Relaxed surfaces of MgPd2SnIn2 (R3m)

Miller indices refer to the conventional cell with roughly a = 4.5 Å, c = 21.6 Å. A slab's termination, or an adsorbate's site, needn't be the most stable one. Unless it was free, the lattice is the bulk crystal's, which may come from another functional.

A (0001) slab (2 In, 1 Mg, 2 Pd and 1 Sn atoms), relaxed in RPBE with the first 3 atoms held:
6
Lattice="4.6098 0 0 -2.3049 3.9922 0 0 0 19.7923" pbc="T T F"
Sn 0 0 6.088
Pd 2.305 1.331 6.713
Mg 0 2.661 7.691
In 2.305 1.331 9.466
Pd 0 2.661 10.477
In 0 0 11.316

A (0001) slab with H added as an adsorbate (1 H, 6 In, 3 Mg, 6 Pd and 3 Sn atoms), relaxed in RPBE with the first 9 atoms held:
19
Lattice="0 7.9844 0 -6.9147 3.9922 0 0 0 19.7923" pbc="T T F"
Sn 0 0 6.088
Sn -2.305 3.992 6.088
Sn -4.61 7.984 6.088
Pd -2.305 1.331 6.713
Pd -4.61 5.323 6.713
Pd 0 5.323 6.713
Mg -4.61 2.661 7.691
Mg 0 2.661 7.691
Mg -2.305 6.654 7.691
In -4.625 5.299 9.451
In -6.857 9.348 9.454
In -2.333 9.314 9.451
Pd -0.017 2.679 10.496
Pd -2.298 6.63 10.496
Pd -4.624 10.638 10.713
In -0.043 0.044 11.426
In -4.593 7.926 11.426
In -2.261 4.017 11.476
H -3.972 3.029 12.254

A (0001) slab with H added as an adsorbate (1 H, 6 In, 3 Mg, 6 Pd and 3 Sn atoms), relaxed in RPBE with the first 9 atoms held:
19
Lattice="0 7.9844 0 -6.9147 3.9922 0 0 0 19.7923" pbc="T T F"
In 0 0 5.96
In -2.305 3.992 5.96
In -4.61 7.984 5.96
Pd -4.61 2.661 6.807
Pd 0 2.661 6.807
Pd -2.305 6.654 6.807
In -2.305 1.331 7.804
In -4.61 5.323 7.804
In 0 5.323 7.804
Mg -2.285 6.642 9.552
Mg -6.913 6.682 9.555
Mg -4.634 10.631 9.555
Pd -2.322 1.353 10.58
Pd -4.637 5.327 10.58
Pd -6.9 9.307 10.686
Sn -0.017 0.044 11.255
Sn -2.351 3.985 11.255
Sn -4.54 7.944 11.388
H -6.176 8.889 12.191

A (0001) slab with H added as an adsorbate (1 H, 6 In, 3 Mg, 6 Pd and 3 Sn atoms), relaxed in RPBE with the first 9 atoms held:
19
Lattice="0 7.9844 0 -6.9147 3.9922 0 0 0 19.7923" pbc="T T F"
In 0 0 5.96
In -2.305 3.992 5.96
In -4.61 7.984 5.96
Pd -4.61 2.661 6.807
Pd 0 2.661 6.807
Pd -2.305 6.654 6.807
In -2.305 1.331 7.804
In -4.61 5.323 7.804
In 0 5.323 7.804
Mg 0 2.634 9.585
Mg -4.634 2.675 9.585
Mg -2.281 6.667 9.585
Pd -2.328 1.344 10.55
Pd -4.587 5.337 10.55
Pd 0 5.296 10.551
Sn 0 0 11.305
Sn -2.305 3.992 11.283
Sn -4.61 7.985 11.283
H 0 0.002 13.062

A (0001) slab with CO added as an adsorbate (1 C, 6 In, 3 Mg, 1 O, 6 Pd and 3 Sn atoms), relaxed in RPBE with the first 9 atoms held:
20
Lattice="0 7.9844 0 -6.9147 3.9922 0 0 0 19.7923" pbc="T T F"
In 0 0 5.96
In -2.305 3.992 5.96
In -4.61 7.984 5.96
Pd -4.61 2.661 6.807
Pd 0 2.661 6.807
Pd -2.305 6.654 6.807
In -2.305 1.331 7.804
In -4.61 5.323 7.804
In 0 5.323 7.804
Mg -4.61 2.745 9.554
Mg -6.842 6.612 9.554
Mg -2.377 6.612 9.554
Pd -2.305 1.331 10.561
Pd 0 5.323 10.561
Pd -4.61 5.323 10.968
Sn -2.196 3.929 11.215
Sn -0.109 7.922 11.215
Sn -4.61 8.11 11.215
C -4.609 5.324 12.933
O -4.609 5.324 14.09

A (0001) slab with CO added as an adsorbate (1 C, 6 In, 3 Mg, 1 O, 6 Pd and 3 Sn atoms), relaxed in RPBE with the first 9 atoms held:
20
Lattice="0 7.9844 0 -6.9147 3.9922 0 0 0 19.7923" pbc="T T F"
Sn 0 0 6.088
Sn -2.305 3.992 6.088
Sn -4.61 7.984 6.088
Pd -2.305 1.331 6.713
Pd -4.61 5.323 6.713
Pd 0 5.323 6.713
Mg -4.61 2.661 7.691
Mg 0 2.661 7.691
Mg -2.305 6.654 7.691
In -2.223 1.378 9.461
In -4.695 5.374 9.462
In -6.913 9.216 9.462
Pd -4.61 2.661 10.447
Pd -2.305 6.654 10.447
Pd -0.001 2.661 10.989
In -2.429 4.064 11.307
In 0 7.84 11.307
In -4.488 8.055 11.309
C -0.002 2.659 12.947
O -6.914 6.654 14.108

A (0001) slab (6 In, 3 Mg, 6 Pd and 3 Sn atoms), relaxed in RPBE with the first 9 atoms held:
18
Lattice="0 7.9844 0 -6.9147 3.9922 0 0 0 19.7923" pbc="T T F"
Sn 0 0 6.088
Sn -2.305 3.992 6.088
Sn -4.61 7.984 6.088
Pd -2.305 1.331 6.713
Pd -4.61 5.323 6.713
Pd 0 5.323 6.713
Mg -4.61 2.661 7.691
Mg 0 2.661 7.691
Mg -2.305 6.654 7.691
In -4.608 5.322 9.457
In 0 5.325 9.457
In -2.307 9.314 9.457
Pd -4.61 2.662 10.497
Pd 0 2.661 10.48
Pd -2.305 6.654 10.497
In 0 0.002 11.429
In -2.303 3.991 11.429
In -4.611 7.983 11.429
